Relaxed structures from a DFT study of these cases:
- (cyclopentadienyl)tris(dimethylamido)hafnium adsorbed on a full inhibitor layer of 1,2,4-triazole (bound by triazole → C2H2N3* + ½ H2; 5.4 per nm²) on bare Cu(111)
- the reaction HfCp(NMe2)3 → C11H22HfN3* + H* (by C-H scission; HfCp(NMe2)3 = (cyclopentadienyl)tris(dimethylamido)hafnium) at a full inhibitor layer of 1,2,4-triazole (bound by triazole → C2H2N3* + ½ H2; 5.4 per nm²) on bare Cu(111)
- the reaction HfCp(NMe2)3 → Hf(C5H5)(NMe2)2* + NMe2* (HfCp(NMe2)3 = (cyclopentadienyl)tris(dimethylamido)hafnium) at a full inhibitor layer of 1,2,4-triazole (bound by triazole → C2H2N3* + ½ H2; 5.4 per nm²) on bare Cu(111)
- the reaction [C2H2N3]* + HfCp(NMe2)3 → NMe2* + [C2H2N3]Hf(C5H5)(NMe2)2* (HfCp(NMe2)3 = (cyclopentadienyl)tris(dimethylamido)hafnium) at a full inhibitor layer of 1,2,4-triazole (bound by triazole → C2H2N3* + ½ H2; 5.4 per nm²) on bare Cu(111)
- (cyclopentadienyl)tris(dimethylamido)hafnium adsorbed on a full inhibitor layer of 1,2,4-triazole (bound by triazole → C2H2N3* + ½ H2; 5.4 per nm²), less one molecule per cell, on bare Cu(111)
- the reaction HfCp(NMe2)3 → C11H22HfN3* + H* (by C-H scission; HfCp(NMe2)3 = (cyclopentadienyl)tris(dimethylamido)hafnium) at a full inhibitor layer of 1,2,4-triazole (bound by triazole → C2H2N3* + ½ H2; 5.4 per nm²), less one molecule per cell, on bare Cu(111)

They can include metastable forms and reference structures, such as a clean host or a free molecule. Learned potentials proposed many of the starting structures, and made any amorphous part.

A slab (C27Cu108H39HfN27), relaxed in r2SCAN+rVV10 with the first 54 atoms held:
202
Lattice="13.0813 0 0 -6.5407 11.3288 0 0 0 30" pbc="T T F"
Cu 2.907 0 6
Cu 7.267 0 6
Cu 11.628 0 6
Cu 0.727 1.259 6
Cu 5.087 1.259 6
Cu 9.448 1.259 6
Cu -1.454 2.518 6
Cu 2.907 2.518 6
Cu 7.267 2.518 6
Cu 0.727 3.776 6
Cu 5.087 3.776 6
Cu 9.448 3.776 6
Cu -1.454 5.035 6
Cu 2.907 5.035 6
Cu 7.267 5.035 6
Cu -3.634 6.294 6
Cu 0.727 6.294 6
Cu 5.087 6.294 6
Cu -1.454 7.553 6
Cu 2.907 7.553 6
Cu 7.267 7.553 6
Cu -3.634 8.811 6
Cu 0.727 8.811 6
Cu 5.087 8.811 6
Cu -5.814 10.07 6
Cu -1.453 10.07 6
Cu 2.907 10.07 6
Cu 1.454 0 8.056
Cu 5.814 0 8.056
Cu 10.174 0 8.056
Cu -0.727 1.259 8.056
Cu 3.634 1.259 8.056
Cu 7.994 1.259 8.056
Cu 1.454 2.518 8.056
Cu 5.814 2.518 8.056
Cu 10.174 2.518 8.056
Cu -0.727 3.776 8.056
Cu 3.634 3.776 8.056
Cu 7.994 3.776 8.056
Cu -2.907 5.035 8.056
Cu 1.454 5.035 8.056
Cu 5.814 5.035 8.056
Cu -0.727 6.294 8.056
Cu 3.634 6.294 8.056
Cu 7.994 6.294 8.056
Cu -2.907 7.553 8.056
Cu 1.454 7.553 8.056
Cu 5.814 7.553 8.056
Cu -5.087 8.811 8.056
Cu -0.727 8.811 8.056
Cu 3.634 8.811 8.056
Cu -2.907 10.07 8.056
Cu 1.454 10.07 8.056
Cu 5.814 10.07 8.056
Cu 8.714 0.003 10.064
Cu 2.157 1.251 10.119
Cu 6.536 1.258 10.069
Cu 10.873 1.276 10.117
Cu 4.344 2.528 10.105
Cu 2.175 3.735 10.109
Cu 6.516 3.742 10.129
Cu 0.006 4.996 10.098
Cu 4.374 5.036 10.115
Cu 8.743 5.023 10.102
Cu -2.182 6.272 10.099
Cu 2.166 6.282 10.11
Cu 6.537 6.273 10.066
Cu 0.008 7.549 10.096
Cu 8.721 7.526 10.149
Cu -2.206 8.821 10.104
Cu 2.158 8.778 10.12
Cu 6.514 8.767 10.086
Cu -4.373 10.031 10.063
Cu 4.36 10.048 10.086
Cu -2.175 11.301 10.075
Cu 6.533 11.324 10.062
Cu -0.018 2.494 10.152
Cu 8.71 2.518 10.162
Cu 10.895 3.768 10.19
Cu 4.339 7.54 10.152
Cu -0.015 10.033 10.152
Cu 5.07 1.223 12.04
Cu 7.285 5.002 12.037
Cu -1.456 7.609 12.029
Cu 7.251 10.018 12.023
Cu 2.887 10.069 12.04
Cu -3.636 11.259 12.033
Cu 7.252 0 12.053
Cu 0.813 3.667 12.148
Cu 2.916 5.014 12.063
Cu 0.694 6.328 12.105
Cu 7.261 7.49 12.12
Cu 5.081 11.325 12.051
Cu 0.758 1.127 12.184
Cu 9.465 1.191 12.182
Cu 2.926 2.383 12.186
Cu 7.165 2.519 12.182
Cu 11.586 2.535 12.224
Cu 9.403 3.743 12.229
Cu 5.081 3.837 12.22
Cu -1.416 5.072 12.162
Cu -3.587 6.325 12.194
Cu 5.134 6.281 12.166
Cu 2.924 7.484 12.201
Cu -3.701 8.788 12.182
Cu 5.027 8.923 12.173
Cu 0.711 8.861 12.273
Cu -1.433 10.1 12.252
N -0.122 5.5 13.798
N 6.042 7.145 13.856
N 0.017 1.112 14.008
N 8.661 1.091 13.991
N 7.456 1.759 13.989
N 0.637 4.358 13.997
N 5.491 8.401 14.021
N -3.318 9.257 14.049
N -1.091 1.924 14.071
N 3.566 2.559 14.054
N 4.392 3.659 14.101
N 9.192 4.422 14.097
N 9.514 5.759 14.092
N 2.383 7.683 14.099
N -2.113 9.919 14.126
N 1.335 8.572 14.179
C -0.396 5.967 15.028
C 6.454 6.774 15.081
C 8.73 0.475 15.172
C 6.902 1.502 15.173
H -0.958 6.875 15.182
C -3.909 9.44 15.231
C 0.216 0.671 15.253
C 3.337 2.221 15.324
C 0.742 4.23 15.31
H 6.956 5.835 15.263
C 2.757 7.436 15.344
C 5.6 8.678 15.312
C 11.625 1.926 15.351
C 4.566 3.913 15.401
C 9.021 4.103 15.384
C 9.535 6.13 15.373
C -2.077 10.443 15.352
H 5.953 1.913 15.478
C 1.159 8.808 15.473
H -4.871 9.012 15.472
H 3.028 11.185 15.455
H -5.524 11.324 15.511
H 2.737 1.371 15.605
H 3.558 6.758 15.592
H 10.8 2.51 15.719
H 8.736 3.118 15.714
H -3.319 7.135 15.687
H 5.237 9.597 15.749
H -1.24 11.021 15.71
H 1.267 3.417 15.784
H 5.173 4.726 15.765
N 7.662 0.713 15.945
H 0.417 9.477 15.872
N 0.114 5.21 15.99
N 6.195 7.689 16.012
N 12.406 1.156 16.123
N -3.17 10.167 16.077
N 3.935 3.041 16.197
N 9.232 5.133 16.211
N 2.028 8.125 16.244
H -1.279 8.326 17.036
H 2.248 5.505 17.221
H 10.284 0.249 17.604
H -0.264 6.987 17.614
H 4.716 6.549 17.679
H 5.663 10.312 17.846
C -0.734 7.927 17.91
H -0.862 10.624 17.956
H 2.162 11.001 18.138
C 2.633 5.878 18.155
C 3.921 6.412 18.398
N 0.235 8.874 18.417
N 3.758 9.635 18.44
C 3.231 10.992 18.378
H 5.618 8.657 18.483
C 5.196 9.653 18.592
H -1.507 7.697 18.661
Hf 2.23 8.303 18.702
C -0.414 10.103 18.814
H 9.908 0.201 19.329
H 0.293 10.782 19.291
C 1.905 5.912 19.368
H 0.892 5.564 19.506
H -1.236 9.918 19.523
H 5.498 10.057 19.572
C 3.998 6.753 19.767
H 4.848 7.195 20.265
C 2.759 6.442 20.366
N 1.92 9.129 20.676
H -0.018 8.364 20.869
H 3.86 9.872 20.923
H 2.504 6.586 21.404
C 0.739 8.881 21.458
C 2.958 9.684 21.5
H 0.299 9.816 21.838
H 2.639 10.627 21.972
H 0.971 8.271 22.348
H 3.217 9.003 22.331

A slab (C27Cu108H39HfN27), relaxed in r2SCAN+rVV10 with the first 54 atoms held:
202
Lattice="13.0813 0 0 -6.5407 11.3288 0 0 0 30" pbc="T T F"
Cu 2.907 0 6
Cu 7.267 0 6
Cu 11.628 0 6
Cu 0.727 1.259 6
Cu 5.087 1.259 6
Cu 9.448 1.259 6
Cu -1.454 2.518 6
Cu 2.907 2.518 6
Cu 7.267 2.518 6
Cu 0.727 3.776 6
Cu 5.087 3.776 6
Cu 9.448 3.776 6
Cu -1.454 5.035 6
Cu 2.907 5.035 6
Cu 7.267 5.035 6
Cu -3.634 6.294 6
Cu 0.727 6.294 6
Cu 5.087 6.294 6
Cu -1.454 7.553 6
Cu 2.907 7.553 6
Cu 7.267 7.553 6
Cu -3.634 8.811 6
Cu 0.727 8.811 6
Cu 5.087 8.811 6
Cu -5.814 10.07 6
Cu -1.453 10.07 6
Cu 2.907 10.07 6
Cu 1.454 0 8.056
Cu 5.814 0 8.056
Cu 10.174 0 8.056
Cu -0.727 1.259 8.056
Cu 3.634 1.259 8.056
Cu 7.994 1.259 8.056
Cu 1.454 2.518 8.056
Cu 5.814 2.518 8.056
Cu 10.174 2.518 8.056
Cu -0.727 3.776 8.056
Cu 3.634 3.776 8.056
Cu 7.994 3.776 8.056
Cu -2.907 5.035 8.056
Cu 1.454 5.035 8.056
Cu 5.814 5.035 8.056
Cu -0.727 6.294 8.056
Cu 3.634 6.294 8.056
Cu 7.994 6.294 8.056
Cu -2.907 7.553 8.056
Cu 1.454 7.553 8.056
Cu 5.814 7.553 8.056
Cu -5.087 8.811 8.056
Cu -0.727 8.811 8.056
Cu 3.634 8.811 8.056
Cu -2.907 10.07 8.056
Cu 1.454 10.07 8.056
Cu 5.814 10.07 8.056
Cu 8.718 -0.001 10.063
Cu 2.16 1.254 10.126
Cu 6.538 1.259 10.069
Cu 10.874 1.269 10.119
Cu 4.342 2.524 10.108
Cu 2.172 3.734 10.117
Cu 6.519 3.748 10.119
Cu 0.007 4.996 10.098
Cu 4.358 5.025 10.073
Cu 8.743 5.019 10.107
Cu -2.18 6.27 10.092
Cu 2.169 6.287 10.114
Cu 6.548 6.28 10.068
Cu 0.009 7.549 10.095
Cu 4.33 7.563 10.135
Cu -2.208 8.818 10.104
Cu 2.152 8.782 10.121
Cu 6.522 8.761 10.102
Cu -4.376 10.028 10.071
Cu 4.367 10.045 10.09
Cu -2.176 11.3 10.073
Cu 6.537 11.32 10.069
Cu -0.018 2.491 10.154
Cu 8.711 2.516 10.161
Cu 10.897 3.762 10.191
Cu 8.717 7.525 10.162
Cu -0.019 10.034 10.151
Cu 5.074 1.223 12.037
Cu 7.27 5.014 12.05
Cu -1.449 7.605 12.026
Cu 7.256 10.018 12.039
Cu 2.904 10.06 12.04
Cu -3.631 11.262 12.037
Cu 2.913 5.019 12.063
Cu 0.703 6.333 12.104
Cu 5.097 6.297 12.058
Cu 0.72 11.326 12.05
Cu 5.076 11.309 12.055
Cu 0.763 1.127 12.19
Cu 9.454 1.187 12.182
Cu 2.93 2.384 12.214
Cu 7.157 2.533 12.171
Cu 11.58 2.517 12.229
Cu 0.805 3.661 12.157
Cu 9.399 3.739 12.231
Cu 5.08 3.86 12.179
Cu -1.404 5.06 12.154
Cu -3.565 6.314 12.181
Cu 2.94 7.494 12.226
Cu 7.263 7.456 12.172
Cu -3.688 8.787 12.185
Cu 5.051 8.883 12.21
Cu -1.428 10.1 12.246
Cu 0.717 8.862 12.27
N -0.042 5.542 13.804
N 0.049 1.124 14.022
N 8.607 1.101 13.974
N 7.439 1.831 13.998
N 4.405 3.738 14.04
N 0.625 4.347 14.01
N 6.551 7.572 14.021
N 11.976 1.871 14.07
N 3.57 2.648 14.09
N 9.24 4.424 14.102
N 9.595 5.753 14.071
N 2.399 7.733 14.126
N 5.732 8.678 14.083
N -3.313 9.265 14.059
N -2.115 9.941 14.114
N 1.338 8.608 14.183
C -0.355 5.996 15.027
C 8.668 0.482 15.152
C 6.898 1.602 15.193
H -0.863 6.935 15.173
C -3.918 9.507 15.223
C 0.255 0.693 15.268
C 11.592 1.845 15.345
C 4.622 4.088 15.31
C 0.644 4.179 15.324
C -3.427 6.142 15.344
C 6.647 7.121 15.272
C -2.096 10.533 15.309
C 3.373 2.408 15.387
C 9.087 4.131 15.396
C 2.739 7.477 15.379
C 5.426 8.824 15.371
H 2.941 11.151 15.412
H 1.094 0.071 15.538
H 5.978 2.061 15.519
H 7.229 6.254 15.542
C 1.12 8.83 15.473
H -4.884 9.095 15.475
H 5.255 4.919 15.582
H 3.543 6.813 15.649
H -3.177 7.15 15.634
H -1.267 11.137 15.642
H 2.778 1.584 15.746
H 10.728 2.378 15.701
H 8.774 3.161 15.747
H 4.798 9.621 15.743
H 1.08 3.317 15.801
N 7.633 0.771 15.949
H 0.355 9.484 15.856
N 0.046 5.182 15.996
N -3.195 10.287 16.037
N 12.405 1.121 16.126
N 5.971 7.876 16.148
N 4.004 3.284 16.183
N 9.343 5.166 16.204
N 1.975 8.149 16.263
H -1.429 8.332 17.012
H 2.222 5.501 17.173
H 10.239 0.052 17.478
H -0.421 6.983 17.587
H 4.634 6.537 17.846
C -0.875 7.931 17.881
H -1.059 10.574 17.905
H 5.623 10.13 17.983
H 2.088 10.84 17.965
C 2.526 5.853 18.144
C 3.141 10.873 18.275
N 0.109 8.875 18.36
C 3.791 6.373 18.503
N 3.673 9.542 18.522
H -1.642 7.718 18.644
Hf 2.106 8.268 18.719
C -0.525 10.113 18.747
H 5.515 8.591 18.845
C 5.094 9.591 18.779
H 0.204 10.829 19.128
H 9.741 0.189 19.166
H 0.673 5.528 19.334
C 1.698 5.867 19.292
H -1.28 9.954 19.533
H 5.314 10.132 19.713
C 3.753 6.688 19.881
C 2.467 6.37 20.368
H 4.554 7.128 20.457
N 1.69 9.117 20.657
H -0.148 8.127 20.826
H 3.518 10.095 20.937
H 2.123 6.508 21.381
C 0.495 8.803 21.391
C 2.586 9.901 21.462
H -0.093 9.706 21.623
H 2.138 10.867 21.748
H 0.734 8.335 22.36
H 2.823 9.386 22.408

A slab (C27Cu108H39HfN27, net moment 0.7 μB), relaxed in r2SCAN+rVV10 with the first 54 atoms held:
202
Lattice="13.0813 0 0 -6.5407 11.3288 0 0 0 30" pbc="T T F"
Cu 2.907 0 6
Cu 7.267 0 6
Cu 11.628 0 6
Cu 0.727 1.259 6
Cu 5.087 1.259 6
Cu 9.448 1.259 6
Cu -1.454 2.518 6
Cu 2.907 2.518 6
Cu 7.267 2.518 6
Cu 0.727 3.776 6
Cu 5.087 3.776 6
Cu 9.448 3.776 6
Cu -1.454 5.035 6
Cu 2.907 5.035 6
Cu 7.267 5.035 6
Cu -3.634 6.294 6
Cu 0.727 6.294 6
Cu 5.087 6.294 6
Cu -1.454 7.553 6
Cu 2.907 7.553 6
Cu 7.267 7.553 6
Cu -3.634 8.811 6
Cu 0.727 8.811 6
Cu 5.087 8.811 6
Cu -5.814 10.07 6
Cu -1.453 10.07 6
Cu 2.907 10.07 6
Cu 1.454 0 8.056
Cu 5.814 0 8.056
Cu 10.174 0 8.056
Cu -0.727 1.259 8.056
Cu 3.634 1.259 8.056
Cu 7.994 1.259 8.056
Cu 1.454 2.518 8.056
Cu 5.814 2.518 8.056
Cu 10.174 2.518 8.056
Cu -0.727 3.776 8.056
Cu 3.634 3.776 8.056
Cu 7.994 3.776 8.056
Cu -2.907 5.035 8.056
Cu 1.454 5.035 8.056
Cu 5.814 5.035 8.056
Cu -0.727 6.294 8.056
Cu 3.634 6.294 8.056
Cu 7.994 6.294 8.056
Cu -2.907 7.553 8.056
Cu 1.454 7.553 8.056
Cu 5.814 7.553 8.056
Cu -5.087 8.811 8.056
Cu -0.727 8.811 8.056
Cu 3.634 8.811 8.056
Cu -2.907 10.07 8.056
Cu 1.454 10.07 8.056
Cu 5.814 10.07 8.056
Cu 8.714 0.003 10.064
Cu 2.157 1.251 10.12
Cu 6.536 1.258 10.069
Cu 10.872 1.276 10.117
Cu 4.344 2.527 10.106
Cu 2.174 3.733 10.109
Cu 6.516 3.741 10.13
Cu 0.005 4.995 10.098
Cu 4.375 5.035 10.114
Cu 8.743 5.022 10.102
Cu -2.183 6.271 10.099
Cu 2.166 6.281 10.108
Cu 6.538 6.272 10.066
Cu 0.008 7.548 10.096
Cu -2.206 8.82 10.105
Cu 2.158 8.778 10.119
Cu 6.514 8.766 10.086
Cu -4.373 10.031 10.064
Cu 4.36 10.047 10.084
Cu -2.175 11.3 10.075
Cu 6.533 11.324 10.062
Cu -0.019 2.493 10.153
Cu 8.71 2.517 10.163
Cu 10.895 3.767 10.191
Cu 4.34 7.539 10.151
Cu 8.721 7.526 10.151
Cu -0.016 10.032 10.151
Cu 5.071 1.221 12.039
Cu 7.285 5.001 12.037
Cu -1.457 7.607 12.028
Cu 7.251 10.018 12.023
Cu 2.888 10.069 12.037
Cu -3.636 11.26 12.032
Cu 5.079 11.324 12.049
Cu 0.813 3.667 12.15
Cu 2.916 5.014 12.06
Cu 0.692 6.326 12.103
Cu 7.261 7.491 12.12
Cu 0.712 11.326 12.05
Cu 0.758 1.127 12.186
Cu 9.464 1.191 12.184
Cu 2.926 2.384 12.188
Cu 7.165 2.517 12.184
Cu 11.586 2.533 12.226
Cu 9.404 3.743 12.231
Cu 5.081 3.836 12.22
Cu -1.417 5.07 12.161
Cu -3.588 6.325 12.197
Cu 5.134 6.28 12.166
Cu 2.923 7.483 12.196
Cu -3.701 8.789 12.185
Cu 5.028 8.921 12.173
Cu 0.711 8.859 12.269
Cu -1.433 10.099 12.253
N -0.12 5.501 13.804
N 6.037 7.145 13.866
N 0.026 1.121 14.016
N 8.663 1.093 13.997
N 7.46 1.762 13.996
N 0.635 4.357 14.002
N 5.487 8.402 14.023
N -1.087 1.925 14.077
N 3.568 2.559 14.061
N 4.397 3.655 14.105
N 9.196 4.421 14.102
N 9.515 5.759 14.096
N 2.385 7.682 14.098
N -3.317 9.259 14.055
N -2.11 9.915 14.131
N 1.336 8.568 14.181
C -0.393 5.969 15.033
C 6.449 6.78 15.092
C 8.729 0.471 15.175
C 6.903 1.5 15.178
H -0.955 6.876 15.186
C -3.906 9.441 15.237
C 0.219 0.672 15.258
C 3.337 2.226 15.332
C 0.741 4.229 15.315
H 6.953 5.844 15.278
C 2.761 7.43 15.339
C 5.595 8.685 15.312
C 11.62 1.915 15.354
C 4.574 3.913 15.403
C 9.023 4.103 15.389
C 9.533 6.131 15.377
C -2.072 10.441 15.356
H 5.953 1.909 15.481
C 1.158 8.8 15.473
H -4.87 9.016 15.478
H 3.027 11.18 15.455
H -5.518 11.328 15.516
H 2.735 1.379 15.615
H 3.566 6.754 15.584
H 10.789 2.492 15.719
H 8.738 3.118 15.719
H -3.324 7.137 15.69
H 5.235 9.609 15.743
H -1.234 11.018 15.713
H 1.263 3.413 15.787
H 5.186 4.724 15.762
N 7.661 0.705 15.948
H 0.415 9.467 15.875
N 0.117 5.212 15.996
N 6.19 7.701 16.019
N 12.401 1.145 16.127
N -3.166 10.168 16.083
N 3.939 3.046 16.203
N 9.231 5.134 16.216
N 2.03 8.114 16.243
H -1.288 8.345 17.041
H 2.293 5.485 17.203
H 10.26 0.282 17.633
H -0.271 7.001 17.6
H 4.739 6.558 17.701
H 5.633 10.33 17.847
C -0.737 7.94 17.907
H -0.876 10.631 17.989
C 2.651 5.877 18.14
H 2.138 11.037 18.161
C 3.931 6.423 18.405
N 0.239 8.882 18.417
N 3.726 9.654 18.434
C 3.206 11.015 18.399
H 5.588 8.674 18.476
Hf 2.216 8.297 18.629
C 5.166 9.67 18.589
H -1.502 7.702 18.663
C -0.412 10.106 18.835
C 1.896 5.913 19.335
H 0.297 10.791 19.302
H 9.894 0.21 19.357
H 0.885 5.553 19.452
H -1.22 9.911 19.558
H 5.466 10.07 19.571
C 3.973 6.784 19.768
C 2.72 6.467 20.343
H 4.808 7.236 20.28
N 1.909 9.107 20.695
H -0.011 8.309 20.877
H 3.83 9.893 20.918
H 2.445 6.607 21.376
C 0.719 8.863 21.464
C 2.933 9.707 21.502
H 0.259 9.807 21.792
H 2.588 10.654 21.943
H 0.952 8.3 22.381
H 3.196 9.054 22.351

A slab (C27Cu108H39HfN27), relaxed in r2SCAN+rVV10 with the first 54 atoms held:
202
Lattice="13.0813 0 0 -6.5407 11.3288 0 0 0 30" pbc="T T F"
Cu 2.907 0 6
Cu 7.267 0 6
Cu 11.628 0 6
Cu 0.727 1.259 6
Cu 5.087 1.259 6
Cu 9.448 1.259 6
Cu -1.454 2.518 6
Cu 2.907 2.518 6
Cu 7.267 2.518 6
Cu 0.727 3.776 6
Cu 5.087 3.776 6
Cu 9.448 3.776 6
Cu -1.454 5.035 6
Cu 2.907 5.035 6
Cu 7.267 5.035 6
Cu -3.634 6.294 6
Cu 0.727 6.294 6
Cu 5.087 6.294 6
Cu -1.454 7.553 6
Cu 2.907 7.553 6
Cu 7.267 7.553 6
Cu -3.634 8.811 6
Cu 0.727 8.811 6
Cu 5.087 8.811 6
Cu -5.814 10.07 6
Cu -1.453 10.07 6
Cu 2.907 10.07 6
Cu 1.454 0 8.056
Cu 5.814 0 8.056
Cu 10.174 0 8.056
Cu -0.727 1.259 8.056
Cu 3.634 1.259 8.056
Cu 7.994 1.259 8.056
Cu 1.454 2.518 8.056
Cu 5.814 2.518 8.056
Cu 10.174 2.518 8.056
Cu -0.727 3.776 8.056
Cu 3.634 3.776 8.056
Cu 7.994 3.776 8.056
Cu -2.907 5.035 8.056
Cu 1.454 5.035 8.056
Cu 5.814 5.035 8.056
Cu -0.727 6.294 8.056
Cu 3.634 6.294 8.056
Cu 7.994 6.294 8.056
Cu -2.907 7.553 8.056
Cu 1.454 7.553 8.056
Cu 5.814 7.553 8.056
Cu -5.087 8.811 8.056
Cu -0.727 8.811 8.056
Cu 3.634 8.811 8.056
Cu -2.907 10.07 8.056
Cu 1.454 10.07 8.056
Cu 5.814 10.07 8.056
Cu 4.367 5.011 10.043
Cu -0.009 7.523 10.045
Cu 6.545 1.258 10.067
Cu 10.878 1.281 10.106
Cu 4.332 2.514 10.098
Cu 2.157 3.733 10.121
Cu 6.542 3.731 10.105
Cu -0.018 4.993 10.107
Cu 8.75 5.014 10.101
Cu -2.178 6.275 10.131
Cu 2.189 6.29 10.071
Cu 6.57 6.287 10.076
Cu 4.361 7.553 10.074
Cu -2.226 8.812 10.134
Cu 2.164 8.797 10.13
Cu 6.54 8.785 10.102
Cu -4.405 10.046 10.12
Cu -0.036 10.052 10.1
Cu 4.324 10.054 10.093
Cu -6.54 11.327 10.093
Cu -2.189 11.281 10.08
Cu 2.192 11.313 10.117
Cu 2.164 1.26 10.151
Cu -0.013 2.508 10.172
Cu 8.715 2.515 10.177
Cu 10.889 3.766 10.193
Cu 8.715 7.544 10.165
Cu 5.07 1.213 12.01
Cu 2.942 5.014 12.025
Cu 7.274 4.997 12.04
Cu 0.769 6.297 12.031
Cu 5.104 6.263 12.02
Cu 0.688 11.308 12.041
Cu 5.025 11.315 12.023
Cu 5.121 3.824 12.098
Cu 2.961 7.449 12.134
Cu -1.432 7.554 12.098
Cu 0.703 8.777 12.113
Cu 5.03 8.83 12.08
Cu -3.631 11.298 12.067
Cu 0.76 1.187 12.209
Cu 9.465 1.201 12.191
Cu 7.185 2.474 12.213
Cu 11.6 2.509 12.208
Cu 0.826 3.769 12.214
Cu -1.434 5.053 12.206
Cu -3.615 6.343 12.158
Cu 7.218 7.444 12.214
Cu -3.722 8.812 12.222
Cu 2.821 10.041 12.248
Cu 7.182 10.055 12.157
Cu 2.932 2.444 12.265
Cu 9.408 3.745 12.261
Cu -1.415 10.073 12.326
H -0.624 8.616 13.101
N 6.195 9.316 13.847
N 4.648 3.706 13.967
N 9.243 5.835 14.025
N 0.149 1.342 14.081
N 8.837 1.265 14.064
N 7.556 1.764 14.06
N -1.02 2.063 14.075
N 0.581 4.52 14.086
N 9.19 4.47 14.147
N -0.674 5.081 14.055
N 3.113 7.932 14.066
N 6.595 8.011 14.073
N 2.485 9.157 14.138
N -3.556 9.64 14.078
N -2.395 10.377 14.074
N 3.614 2.822 14.152
C 5.59 9.71 14.982
H 5.189 10.704 15.095
C 5.105 4.019 15.174
C -0.832 5.681 15.222
C 8.985 6.326 15.233
C 2.793 7.279 15.171
C 9.045 0.812 15.298
C 7.094 1.568 15.295
H 5.952 4.671 15.324
C 1.088 4.836 15.274
C 6.19 7.732 15.31
H -0.46 8.268 15.301
C 1.802 9.139 15.276
C -4.104 9.854 15.281
C -2.326 10.957 15.271
C 0.501 1.241 15.362
C -1.267 2.355 15.351
C 8.903 4.246 15.432
H 3.182 6.306 15.422
H -4.133 7.383 15.426
C 3.537 2.659 15.474
H -1.761 6.152 15.487
H 5.043 0.249 15.564
H 9.97 0.356 15.607
H 6.127 1.911 15.621
H 2.058 4.52 15.619
H -5.041 9.422 15.59
H 1.193 9.962 15.612
H 1.364 0.684 15.687
H 10.97 2.949 15.655
H -2.256 8.532 15.67
H 6.372 6.781 15.787
H 8.789 3.262 15.855
N 5.573 8.764 15.917
H 2.811 2.026 15.953
N 0.253 5.589 16.015
N 1.96 7.983 15.96
C -1.26 8.304 16.031
N 7.987 0.979 16.103
N 4.445 3.38 16.147
N 8.771 5.374 16.149
N -3.369 10.66 16.057
N -0.352 1.856 16.191
N -1.038 8.016 17.246
H -1.738 5.456 17.584
H 4.261 6.892 17.627
H 1.779 10.346 17.72
H 4.594 5.158 17.753
H -2.961 7.381 17.846
H 3.051 3.624 17.973
N 2.571 5.68 18.018
Hf 1.029 7.092 18.001
H 1.315 3.982 18.126
H -2.621 9.105 18.112
C 3.988 5.976 18.154
C -2.197 8.1 18.151
H -1.137 4.003 18.385
C 2.316 4.3 18.417
C -1.38 5.068 18.533
H 3.736 8.712 18.536
C 1.706 9.599 18.496
C 2.735 8.742 18.936
N -0.24 5.807 19.041
H -2.224 5.111 19.238
H 4.289 6.101 19.208
H -1.881 7.854 19.161
H -0.389 9.849 19.177
C 0.56 9.344 19.27
H 2.398 4.18 19.508
C 2.223 7.955 19.997
C 0.874 8.328 20.2
H 0.06 4.255 20.433
C 0.009 5.352 20.396
H 2.772 7.213 20.557
H 0.951 5.731 20.79
H 0.204 7.921 20.939
H -0.8 5.655 21.081
